Relaxed surfaces of ZrSe (P-6m2)

Miller indices refer to the conventional cell with roughly a = 3.6 Å, c = 3.6 Å. A slab's termination, or an adsorbate's site, needn't be the most stable one. Unless it was free, the lattice is the bulk crystal's, which may come from another functional.

A (10-10) slab with Cl added as an adsorbate (1 Cl, 12 Se and 12 Zr atoms), relaxed in r2SCAN with the first 12 atoms held:
25
Lattice="0 7.2549 0 -7.1577 -3.6274 0 0 0 22.2319" pbc="T T F"
Se -5.368 -1.814 6.208
Se -5.368 1.814 6.208
Se -1.789 1.814 6.208
Se -1.789 5.441 6.208
Zr -3.579 0 7.296
Zr 0 0 7.296
Zr -3.579 3.627 7.296
Zr 0 3.627 7.296
Se -3.579 -1.814 9.349
Se -3.579 1.814 9.349
Se 0 1.814 9.349
Se 0 5.441 9.349
Zr -5.375 -0.007 10.395
Zr -1.782 0.007 10.389
Zr -5.375 3.635 10.395
Zr -1.782 3.62 10.389
Se -5.435 -1.814 12.494
Se -5.429 1.814 12.476
Se -1.721 1.814 12.475
Se -1.735 5.441 12.468
Zr -3.575 0.006 13.181
Zr -3.574 3.622 13.181
Zr -0.01 0.017 13.583
Zr -0.009 3.611 13.583
Cl -0.013 5.441 15.466

A (10-10) slab with Cl added as an adsorbate (1 Cl, 12 Se and 12 Zr atoms), relaxed in r2SCAN with the first 12 atoms held:
25
Lattice="0 7.2549 0 -7.1577 -3.6274 0 0 0 22.2319" pbc="T T F"
Se -5.368 -1.814 6.208
Se -5.368 1.814 6.208
Se -1.789 1.814 6.208
Se -1.789 5.441 6.208
Zr -3.579 0 7.296
Zr 0 0 7.296
Zr -3.579 3.627 7.296
Zr 0 3.627 7.296
Se -3.579 -1.814 9.349
Se -3.579 1.814 9.349
Se 0 1.814 9.349
Se 0 5.441 9.349
Zr -5.368 0.031 10.309
Zr -5.368 3.597 10.309
Zr -1.789 0 10.493
Zr -1.789 3.627 10.493
Se -5.368 -1.814 12.212
Se -5.368 1.814 12.371
Se -1.825 1.814 12.688
Se -1.753 5.441 12.688
Zr -6.924 -0.041 13.469
Zr -3.813 -0.041 13.469
Zr -6.924 3.669 13.469
Zr -3.813 3.669 13.469
Cl -5.368 -1.814 15.205

A (10-10) slab with N added as an adsorbate (1 N, 12 Se and 12 Zr atoms), relaxed in r2SCAN with the first 12 atoms held:
25
Lattice="0 7.2549 0 -7.1577 -3.6274 0 0 0 22.2319" pbc="T T F"
Se -5.368 -1.814 6.208
Se -5.368 1.814 6.208
Se -1.789 1.814 6.208
Se -1.789 5.441 6.208
Zr -3.579 0 7.296
Zr 0 0 7.296
Zr -3.579 3.627 7.296
Zr 0 3.627 7.296
Se -3.579 -1.814 9.349
Se -3.579 1.814 9.349
Se 0 1.814 9.349
Se 0 5.441 9.349
Zr -1.79 0 10.324
Zr -1.789 3.628 10.334
Zr -5.359 0 10.458
Zr -5.378 3.627 10.456
Se -1.791 1.797 12.321
Se -1.792 5.459 12.321
Se -5.37 -1.816 12.653
Se -5.37 1.816 12.652
Zr -3.463 0 13.282
Zr -0.123 0 13.287
Zr -3.374 3.627 13.558
Zr -0.205 3.628 13.555
N -1.788 3.628 14.722

A (20-23) slab (15 Se and 15 Zr atoms), relaxed in r2SCAN with the first 12 atoms held:
30
Lattice="3.5789 0 0 1.7894 11.7936 0 0 0 29.1406" pbc="T T F"
Zr 1.789 9.138 12.108
Se 3.579 0.089 12.266
Zr 1.789 2.019 13.061
Se 1.789 4.764 13.22
Zr 3.579 6.694 14.014
Se 3.579 9.439 14.173
Zr 1.789 11.369 14.968
Se 3.579 2.32 15.126
Zr 1.789 4.251 15.921
Se 1.789 6.995 16.08
Zr 3.579 8.926 16.874
Se 3.579 11.67 17.033
Se 1.789 0.619 7.423
Zr 3.579 2.227 8.428
Se 3.579 5.066 8.393
Zr 1.789 6.837 9.384
Se 1.789 9.628 9.387
Zr 3.579 11.556 10.13
Se 1.789 2.54 10.425
Zr 3.579 4.499 11.125
Se 3.579 7.204 11.362
Zr 3.579 1.816 17.902
Se 3.579 4.555 17.947
Zr 1.789 6.477 18.865
Se 1.789 9.207 18.855
Zr 3.579 11.061 19.786
Se 1.789 2.065 20.054
Zr 3.579 4.159 20.519
Se 3.579 6.84 20.997
Zr 1.789 9.023 21.423
